Relaxed structures: P63/mmc TaS2(0001) on Cmc21 WP2(111)

14 cells of TaS2(0001) on 4 of WP2(111), with [5-4-10] along [3-1-2]; the film is strained by +1.5% and −0.4% in the plane and −0.6% along its normal. The learned potential PET-MAD placed the film on the substrate, for up to three pairs of terminations. DFT then relaxed up to 6 Å on each side of the interface, with the rest of the substrate held and the rest of the film rigid, and the same atoms of each slab alone.

The interface (80 P, 56 S, 28 Ta and 40 W atoms), relaxed in r2SCAN+rVV10:
204
Lattice="6.6615 5.8334 0 -9.8504 11.6667 0 0 0 35.84" pbc="T T F"
P 1.507 3.591 6.561
P -3.418 9.424 6.561
P 2.375 9.424 6.561
P -2.55 15.258 6.561
P 0.135 0.862 6.755
P -4.79 6.695 6.755
P 1.003 6.695 6.755
P -3.922 12.528 6.755
W -2.781 5.477 6.931
W 3.012 5.477 6.931
P -1.943 7.828 6.851
P 3.85 7.828 6.851
W -7.707 11.31 6.931
W -1.913 11.31 6.931
P -6.868 13.661 6.851
P -1.075 13.661 6.851
W -0.656 3.038 7.581
W -5.581 8.871 7.581
W 0.212 8.871 7.581
W -4.713 14.704 7.581
P -0.502 5.47 7.743
P 5.291 5.47 7.743
P -5.428 11.304 7.743
P 0.366 11.303 7.743
P -3.458 5.185 9.114
P 2.335 5.185 9.114
P -8.383 11.018 9.114
P -2.59 11.018 9.114
P 0.88 2.396 9.32
W -1.829 7.066 9.293
W 3.964 7.066 9.293
P -4.045 8.229 9.32
P 1.748 8.229 9.32
W -6.754 12.899 9.293
W -0.961 12.899 9.293
P -3.177 14.063 9.32
P -2.045 3.61 9.551
P 3.749 3.61 9.551
P -6.97 9.443 9.551
P -1.177 9.443 9.551
W 0.142 4.634 10.118
W -4.784 10.467 10.118
W 1.01 10.467 10.118
W -3.915 16.301 10.118
P -0.537 1.25 10.479
P -5.462 7.083 10.479
P 0.331 7.083 10.479
P -4.594 12.917 10.479
P -2.587 6.725 11.654
P 3.207 6.725 11.654
P -7.512 12.559 11.654
P -1.718 12.559 11.654
W -1.868 2.795 11.891
P 1.718 3.965 11.91
W -6.794 8.629 11.891
W -1 8.629 11.891
P -3.207 9.799 11.91
P 2.587 9.799 11.91
W -5.925 14.462 11.891
P -2.339 15.632 11.91
P -1.18 5.174 12.136
P 4.614 5.174 12.136
P -6.105 11.008 12.136
P -0.311 11.008 12.136
W 0.132 0.378 12.706
W -4.793 6.212 12.706
W 1 6.212 12.706
W -3.925 12.045 12.706
P 0.318 2.816 13.077
P -4.608 8.665 13.088
P 1.183 8.658 13.079
P -3.742 14.491 13.079
P -1.716 8.339 14.273
P 4.073 8.327 14.276
P -6.64 14.154 14.26
P -0.844 14.166 14.263
W -1.005 4.373 14.477
W 4.783 4.371 14.477
P -3.189 5.585 14.501
P 2.602 5.575 14.497
W -5.91 10.216 14.506
W -0.118 10.213 14.49
P -8.113 11.388 14.488
P -2.311 11.41 14.499
P 5.464 6.749 14.739
P -0.319 6.774 14.753
P -5.229 12.602 14.759
P 0.566 12.613 14.764
W 1.012 1.932 15.313
W -3.911 7.813 15.321
W 1.871 7.794 15.322
W -3.05 13.625 15.296
P 1.167 4.428 15.619
P 2.058 10.273 15.642
P -2.885 16.076 15.611
P -3.727 10.281 15.653
P -1.761 4.059 16.916
P 4.079 4.055 16.945
P -0.824 9.883 16.939
W -0.154 5.972 17.025
W 5.626 5.999 17.012
P -6.582 9.896 16.975
W 0.769 11.819 17.055
W -5.019 11.855 17.093
P -7.13 13.062 17.148
P -1.392 13.092 17.186
P -0.354 2.474 17.298
P 3.388 7.13 17.296
P -2.336 7.208 17.28
P -5.16 8.303 17.428
P 0.572 8.27 17.369
P -4.315 14.172 17.408
W 1.792 3.496 17.755
W 2.674 9.406 17.804
W -3.057 9.516 17.817
W -2.205 15.356 17.767
P -8.697 11.852 17.877
P 1.914 5.777 18.248
P -3.792 5.878 18.249
P -2.871 11.86 18.162
S -5.717 11.74 19.971
S 1.536 2.43 20.065
S 5.137 6.758 20.09
S -5.262 15.118 20.144
S -2.205 16.142 20.114
S -1.036 4.364 20.216
S -0.549 7.613 20.248
S -6.218 8.371 20.163
S 2.587 8.971 20.222
S -3.108 9.601 20.235
S -0.042 10.969 20.167
S -2.739 12.852 20.227
S 2.017 5.707 20.403
S -3.657 6.356 20.379
Ta -7.629 12.066 21.508
Ta -0.382 2.489 21.668
Ta -5.128 9.94 21.667
Ta -4.656 13.295 21.665
Ta -1.42 14.45 21.71
Ta -4.087 16.627 21.678
Ta 2.785 3.726 21.76
Ta 3.37 7.137 21.789
Ta -2.382 7.88 21.844
Ta 0.581 9.176 21.761
Ta -1.898 11.162 21.798
Ta 1.034 12.48 21.814
Ta -2.853 4.556 21.86
Ta 0.047 5.849 21.863
S 1.55 2.147 23.139
S -8.787 10.532 23.105
S -5.831 11.761 23.137
S -2.735 12.999 23.22
S 2.075 5.566 23.265
S -3.672 6.374 23.324
S 5.209 6.758 23.272
S -6.265 8.485 23.306
S 2.514 8.876 23.284
S -3.23 9.707 23.255
S -5.198 15.093 23.269
S -0.982 4.221 23.362
S -0.525 7.665 23.395
S -0.062 10.937 23.357
S 0.376 0.672 26.213
S -2.211 2.755 26.213
S 0.872 4.005 26.213
S 3.954 5.255 26.213
S -1.715 6.089 26.213
S 1.368 7.339 26.213
S -4.302 8.172 26.213
S -1.219 9.422 26.213
S -6.888 10.255 26.213
S 1.864 10.672 26.213
S -3.806 11.505 26.213
S -0.723 12.755 26.213
S -6.392 13.589 26.213
S -3.309 14.839 26.213
Ta -0.317 2.475 27.752
Ta 2.766 3.725 27.752
Ta -2.903 4.558 27.752
Ta 0.179 5.808 27.752
Ta -5.49 6.641 27.752
Ta 3.262 7.058 27.752
Ta -2.407 7.892 27.752
Ta 0.675 9.142 27.752
Ta -4.994 9.975 27.752
Ta -1.911 11.225 27.752
Ta -7.581 12.058 27.752
Ta -4.498 13.308 27.752
Ta -1.415 14.558 27.752
Ta -4.002 16.642 27.752
S 0.373 0.671 29.309
S -2.213 2.754 29.309
S 0.87 4.004 29.309
S 3.952 5.254 29.309
S -1.717 6.087 29.309
S 1.366 7.337 29.309
S -4.304 8.171 29.309
S -1.221 9.421 29.309
S -6.89 10.254 29.309
S 1.862 10.671 29.309
S -3.808 11.504 29.309
S -0.725 12.754 29.309
S -6.394 13.587 29.309
S -3.311 14.837 29.309

The strained slab of P63/mmc TaS2(0001) alone (56 S and 28 Ta atoms), relaxed in r2SCAN+rVV10:
84
Lattice="6.6615 5.8334 0 -9.8504 11.6667 0 0 0 22.4" pbc="T T F"
S 1.595 2.166 6.619
S -0.992 4.248 6.62
S 2.091 5.499 6.62
S -3.578 6.332 6.62
S 5.174 6.748 6.62
S -0.495 7.581 6.62
S -6.165 8.416 6.62
S 2.587 8.832 6.62
S -3.082 9.665 6.619
S -8.75 10.498 6.62
S 0.001 10.916 6.62
S -5.669 11.748 6.621
S -2.586 12.998 6.62
S -5.173 15.082 6.62
Ta -0.31 2.446 8.173
Ta 2.772 3.697 8.173
Ta -2.896 4.53 8.173
Ta 0.186 5.779 8.173
Ta -5.483 6.615 8.173
Ta 3.269 7.031 8.172
Ta -2.401 7.865 8.173
Ta 0.681 9.114 8.173
Ta -4.985 9.946 8.173
Ta -1.905 11.196 8.173
Ta -7.575 12.032 8.173
Ta -4.49 13.281 8.173
Ta -1.411 14.529 8.173
Ta -3.994 16.614 8.173
S 1.592 2.166 9.717
S -0.995 4.249 9.716
S 2.088 5.499 9.716
S -3.581 6.332 9.716
S 5.171 6.749 9.716
S -0.498 7.582 9.716
S -6.169 8.416 9.717
S 2.583 8.832 9.716
S -3.085 9.666 9.718
S -8.754 10.499 9.717
S -0.002 10.917 9.716
S -5.672 11.749 9.716
S -2.589 12.998 9.717
S -5.176 15.083 9.716
S 0.384 0.641 12.682
S -2.203 2.724 12.682
S 0.88 3.974 12.682
S 3.963 5.224 12.682
S -1.707 6.057 12.682
S 1.376 7.307 12.682
S -4.293 8.141 12.682
S -1.211 9.391 12.682
S -6.88 10.224 12.682
S 1.872 10.641 12.682
S -3.797 11.474 12.682
S -0.714 12.724 12.682
S -6.384 13.557 12.682
S -3.301 14.808 12.682
Ta -0.308 2.444 14.221
Ta 2.774 3.694 14.221
Ta -2.895 4.527 14.221
Ta 0.188 5.777 14.221
Ta -5.482 6.61 14.221
Ta 3.27 7.027 14.221
Ta -2.399 7.86 14.221
Ta 0.684 9.11 14.221
Ta -4.986 9.944 14.221
Ta -1.903 11.194 14.221
Ta -7.572 12.027 14.221
Ta -4.489 13.277 14.221
Ta -1.407 14.527 14.221
Ta -3.993 16.61 14.221
S 0.382 0.639 15.778
S -2.205 2.723 15.778
S 0.878 3.973 15.778
S 3.961 5.223 15.778
S -1.709 6.056 15.778
S 1.374 7.306 15.778
S -4.295 8.14 15.778
S -1.213 9.39 15.778
S -6.882 10.223 15.778
S 1.87 10.64 15.778
S -3.799 11.473 15.778
S -0.717 12.723 15.778
S -6.386 13.556 15.778
S -3.303 14.806 15.778
